Relaxed structures from a DFT study of gaseous CFCl2Br; name: bromodichlorofluoromethane

They can include metastable forms and fragments. An ion may have rearranged or come apart. Learned potentials proposed many of the starting structures.

The neutral form of CFCl2Br (1 Br, 1 C, 2 Cl and 1 F atoms, singlet), relaxed in ωB97X-D3(BJ):
5
pbc="F F F"
C -0.053 -0.017 -0.063
F -1.039 -0.688 -0.678
Cl 1.405 -0.155 -1.03
Cl -0.534 1.663 0.095
Br 0.221 -0.803 1.676

The cation of CFCl2Br (1 Br, 1 C, 2 Cl and 1 F atoms, charge +1, doublet), relaxed in ωB97X-D3(BJ):
5
pbc="F F F"
C -0.088 0.26 -0.582
F -1.146 -0.426 -0.7
Cl 1.303 -0.38 -1.134
Cl -0.213 1.756 0.045
Br 0.144 -1.211 2.37

The anion of CFCl2Br (1 Br, 1 C, 2 Cl and 1 F atoms, charge -1, doublet), relaxed in ωB97X-D3(BJ):
5
pbc="F F F"
C -0.037 -0.091 -0.179
F -0.513 -1.348 -0.115
Cl 1.498 -0.11 -1.057
Cl -1.226 0.925 -1.004
Br 0.279 0.624 2.355
